Relaxed surfaces of Y4InN3 (P63/mmc)

Miller indices refer to the conventional cell with roughly a = 3.5 Å, c = 27.1 Å. A slab's termination, or an adsorbate's site, needn't be the most stable one. Unless it was free, the lattice is the bulk crystal's, which may come from another functional.

A (21-30) slab (18 In, 54 N and 72 Y atoms), relaxed in r2SCAN with the first 58 atoms held:
144
Lattice="9.2435 0 0 0 27.0361 0 0 0 27.4982" pbc="T T F"
Y 3.961 1.369 11.843
In 3.961 6.759 11.843
Y 3.961 12.149 11.843
N 3.961 16.401 11.843
N 3.961 24.153 11.843
N 5.942 2.883 12.224
N 5.942 10.635 12.224
Y 5.942 14.887 12.224
In 5.942 20.277 12.224
Y 5.942 25.667 12.224
N 7.923 0 12.606
Y 7.923 4.121 12.606
Y 7.923 9.397 12.606
N 7.923 13.518 12.606
Y 7.923 17.64 12.606
Y 7.923 22.915 12.606
Y 0.66 1.369 12.987
In 0.66 6.759 12.987
Y 0.66 12.149 12.987
N 0.66 16.401 12.987
N 0.66 24.153 12.987
N 2.641 2.883 13.368
N 2.641 10.635 13.368
Y 2.641 14.887 13.368
In 2.641 20.277 13.368
Y 2.641 25.667 13.368
N 4.622 0 13.749
Y 4.622 4.121 13.749
Y 4.622 9.397 13.749
N 4.622 13.518 13.749
Y 4.622 17.64 13.749
Y 4.622 22.915 13.749
Y 6.602 1.369 14.13
In 6.602 6.759 14.13
Y 6.602 12.149 14.13
N 6.602 16.401 14.13
N 6.602 24.153 14.13
N 8.583 2.883 14.512
N 8.583 10.635 14.512
Y 8.583 14.887 14.512
In 8.583 20.277 14.512
Y 8.583 25.667 14.512
N 1.32 0 14.893
Y 1.32 4.121 14.893
Y 1.32 9.397 14.893
N 1.32 13.518 14.893
Y 1.32 17.64 14.893
Y 1.32 22.915 14.893
Y 3.301 1.369 15.274
In 3.301 6.759 15.274
Y 3.301 12.149 15.274
N 3.301 16.401 15.274
N 3.301 24.153 15.274
N 5.282 2.883 15.655
N 5.282 10.635 15.655
Y 5.282 14.887 15.655
In 5.282 20.277 15.655
Y 5.282 25.667 15.655
In 0.918 20.277 7.736
Y 2.855 17.49 8.032
Y 2.855 23.064 8.032
N 4.609 16.267 8.655
N 4.609 24.287 8.655
Y 6.567 14.77 8.944
Y 6.567 25.784 8.944
In 6.868 20.277 8.966
Y 8.795 17.685 9.123
Y 8.795 22.869 9.123
N 8.515 0.083 9.425
N 8.515 13.435 9.425
N 1.507 16.564 9.582
N 1.507 23.99 9.582
Y 1.187 1.467 9.726
Y 1.187 12.051 9.726
In 3.429 20.277 9.697
Y 3.394 14.992 10.072
Y 3.394 25.562 10.072
N 3.205 2.938 10.214
N 3.205 10.58 10.214
Y 5.414 17.671 10.205
Y 5.414 22.883 10.205
Y 5.063 4.097 10.321
Y 5.063 9.421 10.321
N 5.372 13.626 10.395
N 5.372 26.928 10.395
N 7.356 16.36 10.51
N 7.356 24.195 10.51
Y 7.307 1.333 10.818
Y 7.307 12.185 10.818
In 7.003 6.759 10.91
Y 0.047 14.918 11.003
Y 0.047 25.636 11.003
In 9.24 20.277 11.054
N 0.061 2.73 11.184
N 0.061 10.788 11.184
N 1.982 0.026 11.359
N 1.982 13.492 11.359
Y 1.892 4.148 11.47
Y 1.892 9.37 11.47
Y 2.037 17.742 11.479
Y 2.037 22.812 11.479
Y 7.206 4.224 16.019
Y 7.206 9.294 16.019
Y 7.351 17.666 16.028
Y 7.351 22.888 16.028
N 7.261 13.544 16.14
N 7.261 27.01 16.14
N 9.182 16.249 16.314
N 9.182 24.306 16.314
In 0.003 6.759 16.444
Y 9.196 1.4 16.496
Y 9.196 12.118 16.496
In 2.241 20.277 16.588
Y 1.936 14.851 16.68
Y 1.936 25.703 16.68
N 1.888 2.842 16.988
N 1.888 10.676 16.988
N 3.872 0.108 17.103
N 3.872 13.41 17.103
Y 4.181 17.615 17.177
Y 4.181 22.939 17.177
Y 3.83 4.153 17.293
Y 3.83 9.365 17.293
N 6.038 16.456 17.284
N 6.038 24.098 17.284
Y 5.849 1.474 17.426
Y 5.849 12.044 17.426
In 5.814 6.759 17.802
Y 8.056 14.985 17.773
Y 8.056 25.569 17.773
N 7.736 3.046 17.916
N 7.736 10.472 17.916
N 0.728 13.601 18.074
N 0.728 26.954 18.074
Y 0.448 4.167 18.375
Y 0.448 9.351 18.375
In 2.375 6.759 18.532
Y 2.676 1.252 18.554
Y 2.676 12.266 18.554
N 4.635 2.749 18.843
N 4.635 10.769 18.843
Y 6.388 3.972 19.467
Y 6.388 9.546 19.467
In 8.325 6.759 19.762
